Relaxed structures from a DFT study of these cases:
- HfCl4 adsorbed on a full inhibitor layer of (dimethylamino)trimethylsilane (bound by SiMe3(NMe2) + H* → SiC3H9* + C2H7N; 2.8 per nm²) on Cu2O(100) with 5.6 bridging OH per nm² (a model of copper's native oxide)
- the reaction HfCl4 → HfCl3* + Cl* at a full inhibitor layer of (dimethylamino)trimethylsilane (bound by SiMe3(NMe2) + H* → SiC3H9* + C2H7N; 2.8 per nm²) on Cu2O(100) with 5.6 bridging OH per nm² (a model of copper's native oxide)
- the reaction O-H* + HfCl4 → O-HfCl3* + HCl at a full inhibitor layer of (dimethylamino)trimethylsilane (bound by SiMe3(NMe2) + H* → SiC3H9* + C2H7N; 2.8 per nm²) on Cu2O(100) with 5.6 bridging OH per nm² (a model of copper's native oxide)
- the reaction O-[C3H9Si]* + HfCl4 → O-HfCl3* + [C3H9Si]Cl at a full inhibitor layer of (dimethylamino)trimethylsilane (bound by SiMe3(NMe2) + H* → SiC3H9* + C2H7N; 2.8 per nm²) on Cu2O(100) with 5.6 bridging OH per nm² (a model of copper's native oxide)
- HfCl4 adsorbed on a full inhibitor layer of (dimethylamino)trimethylsilane (bound by SiMe3(NMe2) + H* → SiC3H9* + C2H7N; 2.8 per nm²), less one molecule per cell, on Cu2O(100) with 5.6 bridging OH per nm² (a model of copper's native oxide)
- the reaction HfCl4 → HfCl3* + Cl* at a full inhibitor layer of (dimethylamino)trimethylsilane (bound by SiMe3(NMe2) + H* → SiC3H9* + C2H7N; 2.8 per nm²), less one molecule per cell, on Cu2O(100) with 5.6 bridging OH per nm² (a model of copper's native oxide)
- the reaction O-H* + HfCl4 → O-HfCl3* + HCl at a full inhibitor layer of (dimethylamino)trimethylsilane (bound by SiMe3(NMe2) + H* → SiC3H9* + C2H7N; 2.8 per nm²), less one molecule per cell, on Cu2O(100) with 5.6 bridging OH per nm² (a model of copper's native oxide)
- the reaction O-[C3H9Si]* + HfCl4 → O-HfCl3* + [C3H9Si]Cl at a full inhibitor layer of (dimethylamino)trimethylsilane (bound by SiMe3(NMe2) + H* → SiC3H9* + C2H7N; 2.8 per nm²), less one molecule per cell, on Cu2O(100) with 5.6 bridging OH per nm² (a model of copper's native oxide)

They can include metastable forms and reference structures, such as a clean host or a free molecule. Learned potentials proposed many of the starting structures, and made any amorphous part.

A slab (C12Cu64H48O40Si4), relaxed in r2SCAN+rVV10 with the first 56 atoms held:
168
Lattice="11.9648 0 0 0 11.9648 0 0 0 25" pbc="T T F"
H 2.984 0.804 6.008
H 8.967 0.816 6.012
H 5.975 3.802 6.002
H 11.955 3.81 6.005
H 2.991 6.791 6.003
H 8.97 6.787 6
H 5.982 9.79 6.003
H 11.963 9.783 6.015
O 5.976 2.989 6.521
O 11.957 2.994 6.521
O 2.989 5.976 6.522
O 8.971 5.975 6.521
O 5.98 8.975 6.521
O 11.962 8.967 6.53
O 2.984 11.954 6.526
O 8.966 11.963 6.525
Cu 1.565 0.014 7.71
Cu 4.402 0.014 7.711
Cu 7.549 0.019 7.712
Cu 10.384 0.017 7.71
Cu 1.411 3.013 7.706
Cu 4.558 3.011 7.706
Cu 7.394 3.013 7.707
Cu 10.54 3.014 7.707
Cu 1.57 6.001 7.707
Cu 4.406 5.999 7.708
Cu 7.552 5.999 7.706
Cu 10.388 6.001 7.708
Cu 1.416 8.988 7.714
Cu 4.563 8.997 7.707
Cu 7.397 8.995 7.708
Cu 10.542 8.988 7.713
O 5.975 0.001 8.656
O 2.984 2.989 8.651
O 8.967 2.991 8.653
O 5.98 5.982 8.652
O 11.962 5.983 8.652
O 2.992 8.972 8.655
O 8.968 8.971 8.656
O 11.957 11.963 8.655
Cu 2.983 1.487 9.713
Cu 5.978 1.505 9.71
Cu 8.969 1.488 9.714
Cu 11.959 1.503 9.708
Cu 2.985 4.491 9.708
Cu 5.98 4.481 9.716
Cu 8.97 4.493 9.71
Cu 11.96 4.482 9.714
Cu 2.989 7.469 9.715
Cu 5.978 7.486 9.708
Cu 8.969 7.469 9.718
Cu 11.961 7.485 9.71
Cu 2.986 10.476 9.71
Cu 5.977 10.463 9.717
Cu 8.969 10.476 9.71
Cu 11.958 10.46 9.715
O 5.905 2.991 10.792
O 11.891 2.988 10.789
O 3.004 5.978 10.79
O 8.935 5.977 10.792
O 0.079 8.969 10.787
O 6.064 8.972 10.784
O 2.951 11.963 10.791
O 8.991 11.961 10.791
Cu 4.396 3.007 11.847
Cu 10.383 2.967 11.845
Cu 1.592 8.972 11.831
Cu 7.575 8.964 11.832
Cu 1.465 0.011 11.884
Cu 4.447 0.011 11.861
Cu 7.489 0.034 11.855
Cu 1.402 3.006 11.877
Cu 7.381 2.97 11.878
Cu 1.504 5.94 11.856
Cu 4.482 5.998 11.887
Cu 7.448 5.963 11.882
Cu 10.431 5.964 11.861
Cu 10.574 8.944 11.876
Cu 4.592 8.995 11.869
Cu 10.467 11.939 11.892
O 5.968 0.059 12.895
O 8.887 2.934 12.918
O 2.902 3.044 12.925
O 11.949 5.919 12.898
O 9.068 8.935 12.909
O 3.088 9.004 12.904
O 5.964 5.998 12.979
O 11.949 11.936 12.983
Cu 3.081 7.429 13.848
Cu 8.921 7.351 13.83
Cu 0.223 7.474 13.836
Cu 6.197 10.467 13.833
Cu 9.055 10.513 13.848
Cu 2.946 10.586 13.831
Cu 8.98 1.364 13.87
Cu 2.88 1.462 13.858
Cu 11.757 1.545 13.916
Cu 5.736 1.601 13.864
Cu 5.766 4.426 13.915
Cu 11.724 4.374 13.866
Cu 8.855 4.512 13.855
Cu 2.996 4.616 13.876
Cu 6.157 7.612 13.851
Cu 0.191 10.322 13.853
O 2.868 0.032 15.028
O 5.461 2.996 15.039
O 11.457 2.976 15.038
O 8.833 5.941 15.028
O 0.497 8.883 14.984
O 6.46 9.054 14.978
O 3.141 6.034 15.061
O 9.127 11.912 15.055
H 7.982 5.984 15.484
H 2.022 11.955 15.494
H 2.371 6.097 15.64
H 8.364 11.855 15.644
H 3.809 8.625 16.323
H 9.798 9.31 16.298
H 7.99 3.777 16.546
H 2.053 3.951 16.548
H 5.037 0.501 16.566
H 8.031 2.024 16.57
H 2.007 2.198 16.587
H 11.042 5.487 16.557
H 10.063 7.586 16.552
Si 0.216 8.85 16.614
Si 6.194 9.091 16.611
H 4.075 10.352 16.557
Si 5.693 2.894 16.679
Si 11.677 3.09 16.678
H 10.509 0.899 16.819
H 4.531 5.09 16.81
H 6.259 6.637 16.772
H 0.283 11.305 16.772
C 10.362 8.582 16.891
C 4.378 9.36 16.903
C 7.53 2.895 17.003
C 1.548 3.097 17.01
H 0.9 6.489 17.002
H 6.888 11.45 16.976
H 7.834 7.337 17.221
H 1.856 10.601 17.221
C 4.923 1.308 17.292
C 10.896 4.676 17.273
C 6.752 7.455 17.307
H 2.265 7.59 17.297
H 8.248 10.343 17.283
C 0.773 10.487 17.309
H 9.818 4.56 17.393
C 1.188 7.462 17.407
C 7.172 10.48 17.392
H 3.852 1.43 17.459
C 10.889 1.627 17.54
C 4.906 4.361 17.534
H 10.069 8.689 17.94
H 4.097 9.264 17.955
H 7.755 2.916 18.073
H 1.768 3.114 18.081
H 4.058 4.044 18.144
H 5.378 0.99 18.234
H 11.601 1.119 18.194
H 10.045 1.949 18.153
H 5.617 4.867 18.189
H 11.312 4.985 18.236
H 6.486 7.352 18.362
H 0.509 10.593 18.365
H 0.97 7.422 18.479
H 6.955 10.532 18.464

A slab (C12Cl3Cu64H47HfO40Si4), relaxed in r2SCAN+rVV10 with the first 56 atoms held:
171
Lattice="11.9648 0 0 0 11.9648 0 0 0 30" pbc="T T F"
H 2.984 0.804 6.008
H 8.967 0.816 6.012
H 5.975 3.802 6.002
H 11.955 3.81 6.005
H 2.991 6.791 6.003
H 8.97 6.787 6
H 5.982 9.79 6.003
H 11.963 9.783 6.015
O 5.976 2.989 6.521
O 11.957 2.994 6.521
O 2.989 5.976 6.522
O 8.971 5.975 6.521
O 5.98 8.975 6.521
O 11.962 8.967 6.53
O 2.984 11.954 6.526
O 8.966 11.963 6.525
Cu 1.565 0.014 7.71
Cu 4.402 0.014 7.711
Cu 7.549 0.019 7.712
Cu 10.384 0.017 7.71
Cu 1.411 3.013 7.706
Cu 4.558 3.011 7.706
Cu 7.394 3.013 7.707
Cu 10.54 3.014 7.707
Cu 1.57 6.001 7.707
Cu 4.406 5.999 7.709
Cu 7.552 5.999 7.706
Cu 10.388 6.001 7.708
Cu 1.416 8.988 7.714
Cu 4.563 8.997 7.707
Cu 7.397 8.995 7.708
Cu 10.542 8.988 7.713
O 5.975 0.001 8.656
O 2.984 2.989 8.651
O 8.967 2.991 8.653
O 5.98 5.982 8.652
O 11.962 5.983 8.652
O 2.992 8.972 8.655
O 8.968 8.971 8.656
O 11.957 11.963 8.655
Cu 2.983 1.487 9.713
Cu 5.978 1.505 9.71
Cu 8.969 1.488 9.714
Cu 11.959 1.503 9.708
Cu 2.985 4.491 9.708
Cu 5.98 4.481 9.716
Cu 8.97 4.493 9.71
Cu 11.96 4.482 9.714
Cu 2.989 7.469 9.715
Cu 5.978 7.486 9.708
Cu 8.969 7.469 9.718
Cu 11.961 7.485 9.71
Cu 2.986 10.476 9.71
Cu 5.977 10.463 9.717
Cu 8.969 10.476 9.71
Cu 11.958 10.46 9.715
O 2.952 -0.001 10.772
O 5.99 2.99 10.801
O 11.705 2.989 10.772
O 3.032 5.98 10.785
O 9.011 5.976 10.785
O 6.234 8.97 10.786
O 11.853 8.972 10.813
O 9.013 11.956 10.774
Cu 4.397 3.064 11.747
Cu 4.661 8.965 11.742
Cu 4.5 0.03 11.766
Cu 7.524 0.088 11.822
Cu 1.274 3.098 11.768
Cu 4.569 5.957 11.819
Cu 1.524 6.055 11.848
Cu 1.483 8.969 11.75
Cu 1.425 11.945 11.802
Cu 10.244 2.997 11.923
Cu 7.561 5.89 11.902
Cu 10.481 6.072 11.885
Cu 10.476 11.895 11.866
Cu 7.409 2.989 11.99
Cu 7.651 8.732 11.979
Cu 10.485 8.762 12.057
O 2.826 3.214 12.725
O 3.082 8.956 12.679
O 6.004 0.114 12.825
O 6.052 5.856 12.929
O 0.03 6.194 12.921
O 11.944 11.869 12.945
O 8.84 3.028 13.145
O 9.042 8.412 13.201
Cu 2.824 1.594 13.592
Cu 9.144 4.866 13.623
Cu 2.995 10.556 13.585
Cu 11.704 4.518 13.651
Cu 3.183 7.46 13.743
Cu 6.067 10.462 13.669
Cu 9.121 1.332 13.826
Cu 11.836 1.538 13.79
Cu 5.567 1.625 13.766
Cu 3.052 4.718 13.764
Cu 6.026 7.478 13.778
Cu 5.669 4.333 13.879
Cu 9.155 10.118 13.9
Cu 0.278 10.303 13.873
Cu 0.383 7.677 13.961
Cu 8.964 7.164 14.613
O 2.913 0.098 14.661
O 11.676 3.062 14.804
O 6.131 9.008 14.778
O 9.334 11.722 14.802
O 5.129 2.952 14.972
O 3.388 6.093 14.971
O 0.789 9.034 15.145
H 2.135 0.046 15.229
H 1.033 5.524 15.506
H 8.788 11.724 15.597
H 7.732 1.92 15.732
H 2.726 6.143 15.671
H 2.574 2.826 15.999
H 7.941 3.609 16.187
H 3.385 9.198 16.182
H 3.988 10.85 16.162
H 11.475 5.825 16.333
O 8.924 6.384 16.268
Si 0.184 3.408 16.359
C 0.442 5.257 16.389
Si 5.812 9.188 16.397
H 7.062 11.277 16.432
H 0.326 11.756 16.415
C 7.474 2.668 16.497
H 10.113 9.836 16.547
H 5.257 0.35 16.574
Si 5.615 2.777 16.56
H 4.95 6.953 16.606
C 4.113 9.878 16.632
C 1.808 2.602 16.748
H 10.36 8.102 16.707
H 1.706 1.521 16.813
H 6.682 6.909 16.806
Si 0.52 9.317 16.759
H 8.1 9.931 16.965
C 7.104 10.367 17.04
H 3.878 4.393 17.144
C 5.784 7.47 17.09
C 10.68 9.075 17.091
C 0.866 11.115 17.123
H 1.931 11.351 17.105
C 4.982 1.168 17.236
H 3.899 1.156 17.344
H 0.98 5.572 17.284
H 2.317 7.65 17.309
H 10.654 1.742 17.372
H 7.919 2.356 17.442
H 9.918 3.339 17.43
H 5.464 5.092 17.44
C 10.859 2.803 17.547
C 4.88 4.183 17.523
H 2.177 2.946 17.718
H 3.878 9.978 17.695
C 1.558 8.212 17.854
H 6.942 10.655 18.079
H 0.497 11.37 18.121
H 5.43 0.972 18.214
Hf 8.883 6.409 18.158
H 5.639 7.425 18.169
H 10.436 9.157 18.152
H 0.925 7.505 18.387
H 11.183 2.923 18.583
H 4.804 3.935 18.584
H 2.082 8.811 18.601
Cl 7.691 4.644 19.1
Cl 10.946 6.022 19.194
Cl 8.102 8.271 19.365

A slab (C12Cu64H48O40Si4), relaxed in r2SCAN+rVV10 with the first 56 atoms held:
168
Lattice="11.9648 0 0 0 11.9648 0 0 0 25" pbc="T T F"
H 2.984 0.804 6.008
H 8.967 0.816 6.012
H 5.975 3.802 6.002
H 11.955 3.81 6.005
H 2.991 6.791 6.003
H 8.97 6.787 6
H 5.982 9.79 6.003
H 11.963 9.783 6.015
O 5.976 2.989 6.521
O 11.957 2.994 6.521
O 2.989 5.976 6.522
O 8.971 5.975 6.521
O 5.98 8.975 6.521
O 11.962 8.967 6.53
O 2.984 11.954 6.526
O 8.966 11.963 6.525
Cu 1.565 0.014 7.71
Cu 4.402 0.014 7.711
Cu 7.549 0.019 7.712
Cu 10.384 0.017 7.71
Cu 1.411 3.013 7.706
Cu 4.558 3.011 7.706
Cu 7.394 3.013 7.707
Cu 10.54 3.014 7.707
Cu 1.57 6.001 7.707
Cu 4.406 5.999 7.708
Cu 7.552 5.999 7.706
Cu 10.388 6.001 7.708
Cu 1.416 8.988 7.714
Cu 4.563 8.997 7.707
Cu 7.397 8.995 7.708
Cu 10.542 8.988 7.713
O 5.975 0.001 8.656
O 2.984 2.989 8.651
O 8.967 2.991 8.653
O 5.98 5.982 8.652
O 11.962 5.983 8.652
O 2.992 8.972 8.655
O 8.968 8.971 8.656
O 11.957 11.963 8.655
Cu 2.983 1.487 9.713
Cu 5.978 1.505 9.71
Cu 8.969 1.488 9.714
Cu 11.959 1.503 9.708
Cu 2.985 4.491 9.708
Cu 5.98 4.481 9.716
Cu 8.97 4.493 9.71
Cu 11.96 4.482 9.714
Cu 2.989 7.469 9.715
Cu 5.978 7.486 9.708
Cu 8.969 7.469 9.718
Cu 11.961 7.485 9.71
Cu 2.986 10.476 9.71
Cu 5.977 10.463 9.717
Cu 8.969 10.476 9.71
Cu 11.958 10.46 9.715
O 9.029 0 10.79
O -0.001 2.988 10.794
O 6.003 2.991 10.788
O 2.953 5.975 10.792
O 9.011 5.979 10.792
O 5.922 8.971 10.79
O 11.891 8.969 10.785
O 3.011 11.961 10.79
Cu 4.501 2.987 11.846
Cu 4.47 5.995 11.839
Cu 7.502 6.024 11.838
Cu 4.404 8.94 11.838
Cu 10.396 8.989 11.847
Cu 4.529 11.938 11.834
Cu 1.539 0.01 11.892
Cu 10.515 0.04 11.882
Cu 1.489 2.975 11.863
Cu 7.499 2.991 11.856
Cu 10.489 3.001 11.884
Cu 1.488 5.919 11.908
Cu 10.476 5.908 11.907
Cu 1.399 8.93 11.866
Cu 7.4 9.007 11.878
Cu 7.54 11.943 11.865
O 2.998 2.969 12.905
O 8.988 3.023 12.937
O 5.99 6.065 12.879
O 2.897 8.892 12.904
O 8.91 9.046 12.921
O 6.031 11.916 12.903
O 0.047 0.055 12.966
O 0.001 5.839 12.994
Cu 3.149 1.383 13.817
Cu 6.019 1.572 13.771
Cu 6.013 4.491 13.82
Cu 8.886 7.457 13.838
Cu 11.818 7.469 13.826
Cu 5.813 7.627 13.84
Cu 11.874 10.407 13.839
Cu 3.059 10.477 13.811
Cu 9.08 1.466 13.895
Cu 3.062 4.527 13.871
Cu 8.867 4.603 13.861
Cu 3.028 7.326 13.857
Cu 5.819 10.384 13.893
Cu 9.064 10.623 13.857
Cu 0.118 1.573 13.999
Cu 0.128 4.331 14.037
O 6.041 3.023 14.911
O 11.663 8.937 14.933
O 3.352 11.898 14.948
O 8.716 6.043 15.01
O 9.142 0.053 15.081
O 3.107 5.929 15.075
O 5.553 8.991 15.068
O 0.231 2.936 15.24
H 10.004 0.03 15.515
H 3.973 5.933 15.506
H 2.692 11.942 15.649
H 9.439 6.038 15.65
H 8.382 8.811 16.155
H 6.169 6.416 16.443
H 5.504 0.505 16.49
H 7.266 0.673 16.469
H 2.343 9.377 16.465
Si 6.178 2.875 16.555
H 8.565 3.419 16.576
H 2.072 7.638 16.576
Si 11.889 8.845 16.568
H 2.721 1.63 16.743
H 3.801 3.547 16.668
H 11.229 6.48 16.651
Si 5.971 8.878 16.666
H 7.888 10.428 16.654
H 1.796 4.943 16.815
H 11.662 11.294 16.821
H 1.368 0.472 16.869
C 6.345 1.06 16.915
Si 0.515 2.806 16.865
C 1.729 8.609 16.946
C 7.756 9.364 16.864
H 7.624 4.851 16.994
C 7.697 3.773 17.139
H 9.854 7.521 17.107
H 4.347 10.701 17.121
C 1.752 1.44 17.205
H 10.315 1.599 17.244
H 4.631 6.891 17.216
C 5.704 7.098 17.163
C 10.931 7.374 17.209
C 11.243 10.422 17.33
H 10.155 10.477 17.254
C 4.646 3.587 17.359
C 1.172 4.414 17.54
H 4.783 4.63 17.648
C 4.886 9.972 17.728
C 10.91 2.354 17.766
H 0.358 5.077 17.836
H 10.274 3.229 17.905
H 8.122 9.167 17.876
H 6.374 0.861 17.989
H 1.92 8.649 18.022
H 6.124 6.876 18.148
H 7.88 3.576 18.199
H 1.914 1.353 18.284
H 4.367 3.029 18.256
H 11.144 7.184 18.264
H 4.15 9.382 18.274
H 1.781 4.228 18.429
H 11.513 10.507 18.386
H 5.484 10.526 18.454
H 11.145 1.957 18.758

A slab (C12Cl4Cu64H48HfO40Si4), relaxed in r2SCAN+rVV10 with the first 56 atoms held:
173
Lattice="11.9648 0 0 0 11.9648 0 0 0 30" pbc="T T F"
H 2.984 0.804 6.008
H 8.967 0.816 6.012
H 5.975 3.802 6.002
H 11.955 3.81 6.005
H 2.991 6.791 6.003
H 8.97 6.787 6
H 5.982 9.79 6.003
H 11.963 9.783 6.015
O 5.976 2.989 6.521
O 11.957 2.994 6.521
O 2.989 5.976 6.522
O 8.971 5.975 6.521
O 5.98 8.975 6.521
O 11.962 8.967 6.53
O 2.984 11.954 6.526
O 8.966 11.963 6.525
Cu 1.565 0.014 7.71
Cu 4.402 0.014 7.711
Cu 7.549 0.019 7.712
Cu 10.384 0.017 7.71
Cu 1.411 3.013 7.706
Cu 4.558 3.011 7.706
Cu 7.394 3.013 7.707
Cu 10.54 3.014 7.707
Cu 1.57 6.001 7.707
Cu 4.406 5.999 7.709
Cu 7.552 5.999 7.706
Cu 10.388 6.001 7.708
Cu 1.416 8.988 7.714
Cu 4.563 8.997 7.707
Cu 7.397 8.995 7.708
Cu 10.542 8.988 7.713
O 5.975 0.001 8.656
O 2.984 2.989 8.651
O 8.967 2.991 8.653
O 5.98 5.982 8.652
O 11.962 5.983 8.652
O 2.992 8.972 8.655
O 8.968 8.971 8.656
O 11.957 11.963 8.655
Cu 2.983 1.487 9.713
Cu 5.978 1.505 9.71
Cu 8.969 1.488 9.714
Cu 11.959 1.503 9.708
Cu 2.985 4.491 9.708
Cu 5.98 4.481 9.716
Cu 8.97 4.493 9.71
Cu 11.96 4.482 9.714
Cu 2.989 7.469 9.715
Cu 5.978 7.486 9.708
Cu 8.969 7.469 9.718
Cu 11.961 7.485 9.71
Cu 2.986 10.476 9.71
Cu 5.977 10.463 9.717
Cu 8.969 10.476 9.71
Cu 11.958 10.46 9.715
O 3.039 -0.001 10.788
O 0.077 2.991 10.788
O 6.023 2.99 10.792
O 2.944 5.978 10.789
O 8.971 5.977 10.796
O 5.882 8.967 10.783
O 11.899 8.971 10.791
O 8.986 11.961 10.787
Cu 10.494 0.03 11.844
Cu 7.536 2.983 11.844
Cu 10.377 8.941 11.829
Cu 4.374 8.985 11.843
Cu 1.559 0.02 11.877
Cu 4.536 0.009 11.865
Cu 1.569 2.994 11.866
Cu 4.552 2.995 11.891
Cu 10.56 3 11.87
Cu 4.407 5.918 11.904
Cu 7.464 5.936 11.858
Cu 1.471 6.01 11.894
Cu 10.461 5.975 11.882
Cu 7.364 8.924 11.859
Cu 1.401 9.009 11.887
Cu 7.502 11.943 11.873
O 0.039 0.064 12.904
O 9.047 2.997 12.9
O 3.056 3.058 12.949
O 5.949 5.853 12.904
O 8.872 8.888 12.89
O 2.894 9.013 12.937
O 11.946 6.018 12.976
O 6.019 11.951 12.955
Cu 3.04 7.281 13.672
Cu 9.044 1.411 13.827
Cu 3.183 1.461 13.847
Cu 2.836 4.709 13.791
Cu 5.748 7.464 13.766
Cu 8.947 10.496 13.782
Cu 11.775 10.473 13.848
Cu 0.145 1.636 13.855
Cu 6.224 1.58 13.86
Cu 0.066 4.444 13.942
Cu 6.213 4.354 13.931
Cu 9.042 4.535 13.9
Cu 8.958 7.327 13.859
Cu 11.709 7.627 13.859
Cu 5.848 10.358 13.866
Cu 3.115 10.584 13.855
O 5.581 8.88 14.934
O 3.407 0.036 15.002
O 11.49 9.072 15.002
O 9.003 11.921 14.965
O 0.315 3.016 15.082
O 6.5 2.953 15.079
O 8.967 5.942 15.091
Cl 2.466 6.091 15.418
H 9.817 11.84 15.479
H 9.772 5.994 15.622
H 2.749 0.072 15.707
H 3.635 2.792 16.082
H 8.466 8.785 16.076
H 5.602 0.273 16.344
H 0.921 0.379 16.337
H 6.85 6.321 16.28
H 2.23 8.628 16.36
H 9.773 1.782 16.488
H 5.089 6.331 16.468
Si 6.033 8.629 16.518
H 11.56 6.623 16.642
Si 11.759 9.061 16.639
H 7.81 10.333 16.622
Si 0.137 2.71 16.701
Si 6.05 2.686 16.66
H 7.298 0.573 16.753
H 4.186 4.289 16.836
C 6.018 6.792 16.812
C 7.76 9.253 16.771
H 1.929 10.293 16.846
C 4.274 3.202 16.873
H 9.79 3.477 16.933
C 6.269 0.866 16.977
C 1.606 9.26 16.994
C 1.122 1.161 17.076
H 2.186 1.408 17.061
C 10.295 2.521 17.101
H 11.157 11.436 17.085
H 10.047 7.359 17.236
H 4.508 10.449 17.229
C 11.138 7.418 17.268
H 7.628 4.488 17.353
H 9.783 10.376 17.424
H 3.001 6.422 17.491
C 10.864 10.464 17.483
H 1.9 4.186 17.609
H 0.336 5.017 17.642
C 4.895 9.534 17.68
H 3.884 2.874 17.841
C 7.104 3.67 17.85
C 0.831 4.056 17.777
H 8.088 9.029 17.791
H 6.129 6.566 17.876
H 6.058 0.613 18.02
H 4.05 8.913 17.972
H 1.821 9.007 18.036
H 0.892 0.755 18.064
H 10.149 2.255 18.152
H 7.848 3.035 18.331
H 11.454 7.227 18.297
O 3.13 6.5 18.446
H 11.14 10.471 18.543
H 6.479 4.104 18.635
H 5.435 9.809 18.59
H 0.693 3.759 18.823
Hf 3.142 6.199 20.279
Cl 3.476 3.935 20.701
Cl 1.106 6.934 21.136
Cl 4.904 7.439 21.146

A slab (C12Cl4Cu64H48HfO40Si4), relaxed in r2SCAN+rVV10 with the first 56 atoms held:
173
Lattice="11.9648 0 0 0 11.9648 0 0 0 30" pbc="T T F"
H 2.984 0.804 6.008
H 8.967 0.816 6.012
H 5.975 3.802 6.002
H 11.955 3.81 6.005
H 2.991 6.791 6.003
H 8.97 6.787 6
H 5.982 9.79 6.003
H 11.963 9.783 6.015
O 5.976 2.989 6.521
O 11.957 2.994 6.521
O 2.989 5.976 6.522
O 8.971 5.975 6.521
O 5.98 8.975 6.521
O 11.962 8.967 6.53
O 2.984 11.954 6.526
O 8.966 11.963 6.525
Cu 1.565 0.014 7.71
Cu 4.402 0.014 7.711
Cu 7.549 0.019 7.712
Cu 10.384 0.017 7.71
Cu 1.411 3.013 7.706
Cu 4.558 3.011 7.706
Cu 7.394 3.013 7.707
Cu 10.54 3.014 7.707
Cu 1.57 6.001 7.707
Cu 4.406 5.999 7.709
Cu 7.552 5.999 7.706
Cu 10.388 6.001 7.708
Cu 1.416 8.988 7.714
Cu 4.563 8.997 7.707
Cu 7.397 8.995 7.708
Cu 10.542 8.988 7.713
O 5.975 0.001 8.656
O 2.984 2.989 8.651
O 8.967 2.991 8.653
O 5.98 5.982 8.652
O 11.962 5.983 8.652
O 2.992 8.972 8.655
O 8.968 8.971 8.656
O 11.957 11.963 8.655
Cu 2.983 1.487 9.713
Cu 5.978 1.505 9.71
Cu 8.969 1.488 9.714
Cu 11.959 1.503 9.708
Cu 2.985 4.491 9.708
Cu 5.98 4.481 9.716
Cu 8.97 4.493 9.71
Cu 11.96 4.482 9.714
Cu 2.989 7.469 9.715
Cu 5.978 7.486 9.708
Cu 8.969 7.469 9.718
Cu 11.961 7.485 9.71
Cu 2.986 10.476 9.71
Cu 5.977 10.463 9.717
Cu 8.969 10.476 9.71
Cu 11.958 10.46 9.715
O 3.039 -0.001 10.788
O 0.075 2.991 10.789
O 6.025 2.99 10.791
O 2.943 5.978 10.79
O 8.965 5.977 10.797
O 5.896 8.967 10.783
O 11.893 8.971 10.789
O 8.98 11.961 10.786
Cu 10.487 0.036 11.844
Cu 7.536 2.984 11.846
Cu 10.377 8.934 11.831
Cu 4.386 8.981 11.838
Cu 1.554 0.023 11.869
Cu 1.569 2.998 11.866
Cu 4.555 2.996 11.891
Cu 10.557 2.999 11.869
Cu 4.402 5.927 11.911
Cu 7.459 5.942 11.861
Cu 1.469 6 11.894
Cu 10.456 5.962 11.881
Cu 7.371 8.917 11.87
Cu 1.4 9.001 11.878
Cu 7.498 11.923 11.874
Cu 4.535 11.963 11.866
O 0.034 0.076 12.898
O 9.046 2.994 12.901
O 3.058 3.06 12.948
O 5.946 5.87 12.91
O 8.88 8.876 12.901
O 2.897 9 12.921
O 11.941 5.995 12.974
O 6.017 11.918 12.957
Cu 2.992 7.296 13.709
Cu 9.037 1.405 13.825
Cu 3.165 1.459 13.842
Cu 6.212 1.56 13.843
Cu 2.84 4.716 13.788
Cu 5.719 7.473 13.782
Cu 8.957 10.487 13.785
Cu 11.808 10.478 13.838
Cu 3.086 10.571 13.849
Cu 0.165 1.637 13.863
Cu 0.077 4.429 13.949
Cu 6.202 4.356 13.919
Cu 9.039 4.528 13.906
Cu 8.973 7.315 13.869
Cu 11.744 7.611 13.851
Cu 5.817 10.335 13.88
O 3.377 0.028 14.989
O 5.52 8.873 14.967
O 11.554 9.066 14.983
O 8.994 11.915 14.96
O 6.479 2.942 15.052
O 0.34 3.009 15.096
O 8.968 5.931 15.102
Cl 2.479 6.077 15.444
H 9.799 11.838 15.487
H 9.771 5.973 15.637
H 2.725 0.07 15.699
H 8.428 8.766 16.049
H 3.626 2.799 16.087
H 5.58 0.267 16.336
H 6.815 6.307 16.282
H 0.939 0.375 16.368
H 9.802 1.735 16.519
H 5.059 6.319 16.5
H 2.249 8.602 16.453
Si 6.004 8.616 16.54
Si 6.047 2.68 16.639
H 11.576 6.634 16.642
Si 11.777 9.071 16.626
H 7.782 10.32 16.596
H 7.283 0.558 16.724
Si 0.151 2.703 16.713
C 5.993 6.778 16.83
C 7.737 9.241 16.756
H 1.953 10.295 16.824
C 4.274 3.198 16.875
H 9.79 3.446 16.892
H 4.186 4.286 16.856
C 6.258 0.859 16.958
C 1.613 9.278 17.028
H 11.157 11.448 17.002
C 1.137 1.161 17.104
H 2.203 1.402 17.095
C 10.309 2.506 17.103
H 10.054 7.377 17.201
H 7.652 4.468 17.29
C 11.144 7.433 17.255
H 4.471 10.418 17.288
H 9.772 10.39 17.307
C 10.849 10.485 17.412
H 1.89 4.21 17.604
H 2.974 6.456 17.562
H 0.306 5.005 17.682
C 4.892 9.515 17.733
H 3.897 2.855 17.843
C 7.125 3.664 17.805
C 0.828 4.055 17.794
H 8.09 9.027 17.769
H 6.123 6.547 17.891
H 6.058 0.613 18.005
H 0.9 0.758 18.092
H 4.07 8.886 18.07
H 1.795 9.089 18.09
H 10.158 2.281 18.162
H 7.866 3.027 18.286
H 11.437 7.248 18.291
O 3.056 6.516 18.522
H 11.077 10.522 18.483
H 6.515 4.118 18.59
H 5.465 9.814 18.615
H 0.712 3.736 18.835
Hf 2.847 6.059 20.318
Cl 3.426 3.833 20.67
Cl 0.646 6.463 20.955
Cl 4.28 7.442 21.509
